Relaxed structures: Fm-3m Pt(111) on Fm-3m Rh(111)

7 cells of Pt(111) on 7 of Rh(111), with [1-32] along [2-31]; the film is strained by −3.6% and −3.6% in the plane and +4.9% along its normal. The learned potential PET-MAD placed the film on the substrate, for up to three pairs of terminations. DFT then relaxed up to 6 Å on each side of the interface, with the rest of the substrate held and the rest of the film rigid, and the same atoms of each slab alone.

The interface (Pt42Rh42), relaxed in r2SCAN+rVV10:
84
Lattice="-1.3416 6.971 0 -5.3662 -4.6473 0 0 0 38.4" pbc="T T F"
Rh -5.364 -1.55 6.618
Rh -2.681 -1.55 6.618
Rh -4.022 0.774 6.618
Rh -1.339 0.774 6.618
Rh -5.364 3.098 6.618
Rh -2.681 3.098 6.618
Rh -1.339 5.421 6.618
Rh -5.365 -3.1 8.757
Rh -4.024 -0.777 8.757
Rh -1.341 -0.777 8.757
Rh -5.365 1.547 8.757
Rh -2.682 1.547 8.757
Rh -4.024 3.87 8.757
Rh -1.341 3.87 8.757
Rh -5.36 -4.643 10.92
Rh -4.019 -2.319 10.92
Rh -5.36 0.005 10.92
Rh -2.677 0.005 10.92
Rh -4.019 2.328 10.92
Rh -1.336 2.328 10.92
Rh -2.677 4.652 10.92
Rh -5.354 -1.545 13.129
Rh -2.674 -1.546 13.112
Rh -4.012 0.777 13.13
Rh -1.329 0.779 13.124
Rh -5.353 3.099 13.113
Rh -2.669 3.104 13.112
Rh -1.329 5.427 13.129
Rh -5.349 -3.105 15.297
Rh -4.024 -0.775 15.313
Rh -1.34 -0.773 15.297
Rh -5.35 1.541 15.315
Rh -2.669 1.559 15.296
Rh -4.013 3.874 15.295
Rh -1.326 3.885 15.314
Rh -2.671 0.021 17.429
Rh -1.315 2.318 17.424
Rh -1.342 6.967 17.427
Rh -4.002 -2.336 17.455
Rh -4.004 2.34 17.455
Rh -2.679 4.65 17.457
Rh -5.348 -0.002 17.552
Pt -4.755 -1.458 19.845
Pt -4.344 1.189 19.835
Pt -3.974 3.851 19.752
Pt -1.482 4.866 19.841
Pt -5.122 -4.101 19.915
Pt -2.239 -0.466 19.91
Pt -1.87 2.189 19.915
Pt -4.145 -2.878 22.228
Pt -3.398 2.425 22.227
Pt -2.998 5.068 22.227
Pt -3.77 -0.227 22.256
Pt -1.277 0.763 22.299
Pt -5.88 1.421 22.257
Pt -0.888 3.418 22.258
Pt -5.654 -2.635 24.634
Pt -3.164 -1.64 24.616
Pt -5.275 0.019 24.625
Pt -2.787 1.019 24.634
Pt -4.892 2.678 24.611
Pt -2.402 3.67 24.613
Pt -2.018 6.324 24.637
Pt -5.061 -4.052 26.989
Pt -4.678 -1.397 26.989
Pt -2.186 -0.401 26.989
Pt -4.294 1.259 26.989
Pt -1.803 2.255 26.989
Pt -3.911 3.914 26.989
Pt -1.42 4.91 26.989
Pt -4.099 -2.839 29.358
Pt -3.715 -0.184 29.358
Pt -1.224 0.812 29.358
Pt -5.824 1.476 29.358
Pt -3.332 2.472 29.358
Pt -0.841 3.468 29.358
Pt -2.949 5.128 29.358
Pt -5.635 -2.621 31.774
Pt -3.143 -1.625 31.774
Pt -5.252 0.034 31.774
Pt -2.76 1.03 31.774
Pt -4.868 2.69 31.774
Pt -2.377 3.686 31.774
Pt -1.994 6.342 31.774

The strained slab of Fm-3m Pt(111) alone (Pt42), relaxed in r2SCAN+rVV10:
42
Lattice="-1.3416 6.971 0 -5.3662 -4.6473 0 0 0 25.6" pbc="T T F"
Pt -5.714 -2.773 6.835
Pt -3.222 -1.777 6.834
Pt -5.331 -0.117 6.834
Pt -2.839 0.878 6.834
Pt -4.947 2.538 6.835
Pt -2.456 3.534 6.834
Pt -2.072 6.19 6.835
Pt -4.851 -3.832 9.247
Pt -4.468 -1.176 9.247
Pt -1.976 -0.181 9.247
Pt -4.084 1.479 9.247
Pt -1.593 2.475 9.247
Pt -3.701 4.135 9.247
Pt -1.21 5.131 9.247
Pt -3.475 -2.069 11.628
Pt -5.583 -0.409 11.628
Pt -3.092 0.587 11.628
Pt -0.601 1.583 11.628
Pt -5.2 2.247 11.628
Pt -2.709 3.242 11.628
Pt -2.325 5.898 11.628
Pt -5.046 -4.063 14.016
Pt -4.663 -1.407 14.016
Pt -2.171 -0.412 14.016
Pt -4.28 1.248 14.016
Pt -1.788 2.244 14.016
Pt -3.896 3.904 14.016
Pt -1.405 4.9 14.016
Pt -4.084 -2.85 16.385
Pt -3.701 -0.194 16.385
Pt -1.209 0.801 16.385
Pt -5.809 1.465 16.385
Pt -3.317 2.461 16.385
Pt -0.826 3.457 16.385
Pt -2.934 5.117 16.385
Pt -5.62 -2.632 18.802
Pt -3.129 -1.636 18.802
Pt -5.237 0.024 18.802
Pt -2.745 1.02 18.802
Pt -4.854 2.679 18.802
Pt -2.362 3.675 18.802
Pt -1.979 6.331 18.802
